Relaxed crystal structures

NaNbTeS (P63mc), relaxed in r2SCAN:
{"group": "P6_3mc", "cell": {"a": 3.604, "c": 15.284}, "sites": [["Na", "2a", 0, 0, 0.028], ["Nb", "2a", 0, 0, 0.2478], ["S", "2b", "1/3", "2/3", 0.1505], ["Te", "2b", "1/3", "2/3", 0.3687]]}

KNbTeS (P63mc), relaxed in r2SCAN:
{"group": "P6_3mc", "cell": {"a": 3.653, "c": 16.637}, "sites": [["K", "2a", 0, 0, 0.0262], ["Nb", "2a", 0, 0, 0.2495], ["S", "2b", "1/3", "2/3", 0.1614], ["Te", "2b", "1/3", "2/3", 0.3594]]}

Na2Nb2TeS3 (P3m1), relaxed in r2SCAN:
{"group": "P3m1", "cell": {"a": 3.506, "c": 14.731}, "sites": [["Na", "1a", 0, 0, 0], ["Na", "1a", 0, 0, 0.5254], ["Nb", "1a", 0, 0, 0.2334], ["Nb", "1a", 0, 0, 0.7604], ["S", "1b", "1/3", "2/3", 0.1309], ["Te", "1b", "1/3", "2/3", 0.3613], ["S", "1c", "2/3", "1/3", 0.6563], ["S", "1c", "2/3", "1/3", 0.864]]}

NaNbTeS (R3m), relaxed in r2SCAN:
{"group": "R3m", "cell": {"a": 3.613, "c": 22.677}, "sites": [["S", "3a", 0, 0, 0], ["Nb", "3a", 0, 0, 0.3985], ["Te", "3a", 0, 0, 0.1466], ["Na", "3a", 0, 0, 0.5877]]}

NaNbTeS (P-3m1), relaxed in r2SCAN:
{"group": "P-3m1", "cell": {"a": 3.612, "c": 15.164}, "sites": [["Na", "1a", 0, 0, 0], ["Na", "1b", 0, 0, 0.5], ["S", "2d", "1/3", "2/3", 0.1251], ["Nb", "2d", "2/3", "1/3", 0.2223], ["Te", "2d", "1/3", "2/3", 0.3442]]}

LiNbTeS (R3m), relaxed in r2SCAN:
{"group": "R3m", "cell": {"a": 3.566, "c": 20.982}, "sites": [["S", "3a", 0, 0, 0], ["Nb", "3a", 0, 0, 0.4053], ["Te", "3a", 0, 0, 0.161], ["Li", "3a", 0, 0, 0.601]]}

Na2Nb2TeS3 (R3m), relaxed in r2SCAN:
{"group": "R3m", "cell": {"a": 3.512, "c": 43.878}, "sites": [["S", "3a", 0, 0, 0], ["Nb", "3a", 0, 0, 0.7009], ["Te", "3a", 0, 0, 0.0772], ["Na", "3a", 0, 0, 0.7991], ["S", "3a", 0, 0, 0.5085], ["Nb", "3a", 0, 0, 0.21], ["S", "3a", 0, 0, 0.5782], ["Na", "3a", 0, 0, 0.2906]]}

NaTaTeS (R3m), relaxed in r2SCAN:
{"group": "R3m", "cell": {"a": 3.588, "c": 22.718}, "sites": [["S", "3a", 0, 0, 0], ["Ta", "3a", 0, 0, 0.3983], ["Te", "3a", 0, 0, 0.1461], ["Na", "3a", 0, 0, 0.5869]]}

NaNbTeS (P21/m), relaxed in r2SCAN:
{"group": "P2_1/m", "cell": {"a": 6.198, "b": 3.617, "c": 9.012, "beta": 117.45}, "sites": [["Nb", "2e", 0.799, 0.25, 1.0051], ["Te", "2e", -0.0891, 0.25, 0.7378], ["S", "2e", 0.5183, 0.25, 0.1519], ["Na", "2e", 0.3151, 0.25, 0.5958]]}

NaNbTeS (P21/m), relaxed in r2SCAN:
{"group": "P2_1/m", "cell": {"a": 6.585, "b": 3.591, "c": 7.433, "beta": 90.65}, "sites": [["Na", "2e", 0.2352, 0.25, 0.0043], ["Nb", "2e", 0.1742, 0.25, 0.4874], ["Te", "2e", 0.577, 0.25, 0.299], ["S", "2e", 0.9203, 0.25, 0.7326]]}
